Relaxed structures: P-6m2 InSe(0001) on R-3m KTbS2(0001)

2 cells of InSe(0001) on 2 of KTbS2(0001), with [1-210] along [11-20]; the film is strained by +0.3% and +0.3% in the plane and −0.1% along its normal. The learned potential PET-MAD placed the film on the substrate, for up to three pairs of terminations. DFT then relaxed up to 6 Å on each side of the interface, with the rest of the substrate held and the rest of the film rigid, and the same atoms of each slab alone.

The interface (16 In, 6 K, 12 S, 16 Se and 6 Tb atoms), relaxed in r2SCAN+rVV10:
56
Lattice="-2.0191 3.4972 0 -6.0574 -3.4972 0 0 0 69.12" pbc="T T F"
K -4.066 -0.017 7.363
S -6.051 -1.16 9.236
S -2.03 -1.171 9.198
Tb -4.061 -2.344 10.719
Tb -2.004 1.173 10.669
S -4.023 0.011 12.178
S -0.017 -0.008 12.18
K -6.057 -1.166 14.308
K -2.019 -1.166 14.308
S -4.038 -2.332 16.457
S -2.019 1.166 16.457
Tb -4.038 0 17.946
Tb 0 0 17.946
S -6.057 -1.166 19.436
S -2.019 -1.166 19.436
K -4.038 -2.332 21.585
K -2.019 1.166 21.585
S -8.061 0.007 23.71
S -4.047 -0.007 23.71
Tb -6.073 -1.177 25.228
Tb -4.017 2.342 25.188
S -6.049 1.168 26.691
S -2.018 1.164 26.669
K -4.014 0.01 28.532
Se -6.085 -1.193 31.106
Se -4.069 2.304 31.162
In -6.111 1.124 32.406
In -2.024 1.153 32.408
In -6.085 1.138 35.189
In -2.04 1.142 35.193
Se -6.081 -1.191 36.441
Se -4.062 2.306 36.441
Se -6.085 1.141 39.568
Se -2.047 1.141 39.568
In -4.067 -0.024 40.829
In -2.047 3.474 40.829
In -4.063 -0.028 43.619
In -2.044 3.47 43.619
Se -6.083 1.139 44.88
Se -2.045 1.139 44.88
Se -6.083 -1.19 48.009
Se -4.064 2.308 48.009
In -6.083 1.142 49.269
In -2.045 1.142 49.269
In -6.08 1.139 52.059
In -2.042 1.139 52.059
Se -6.081 -1.191 53.321
Se -4.062 2.306 53.321
Se -6.085 1.141 56.448
Se -2.047 1.141 56.448
In -4.067 -0.024 57.708
In -2.047 3.474 57.708
In -4.066 -0.037 60.504
In -2.047 3.461 60.504
Se -6.084 1.129 61.766
Se -2.046 1.129 61.766

The strained slab of P-6m2 InSe(0001) alone (16 In and 16 Se atoms), relaxed in r2SCAN+rVV10:
32
Lattice="-2.0191 3.4972 0 -6.0574 -3.4972 0 0 0 44.8" pbc="T T F"
Se -6.072 -1.185 7.077
Se -4.052 2.309 7.076
In -6.073 1.147 8.341
In -2.034 1.144 8.341
In -6.077 1.138 11.137
In -2.039 1.139 11.137
Se -6.077 -1.193 12.399
Se -4.058 2.305 12.399
Se -6.082 1.14 15.526
Se -2.044 1.14 15.526
In -4.063 -0.025 16.787
In -2.044 3.473 16.787
In -4.059 -0.029 19.577
In -2.04 3.469 19.577
Se -6.079 1.138 20.838
Se -2.041 1.138 20.838
Se -6.079 -1.191 23.967
Se -4.06 2.306 23.967
In -6.08 1.141 25.227
In -2.042 1.141 25.227
In -6.077 1.138 28.017
In -2.039 1.138 28.017
Se -6.077 -1.193 29.278
Se -4.058 2.305 29.278
Se -6.082 1.14 32.406
Se -2.044 1.14 32.406
In -4.063 -0.025 33.666
In -2.044 3.473 33.666
In -4.062 -0.038 36.462
In -2.043 3.459 36.462
Se -6.081 1.128 37.724
Se -2.042 1.128 37.724
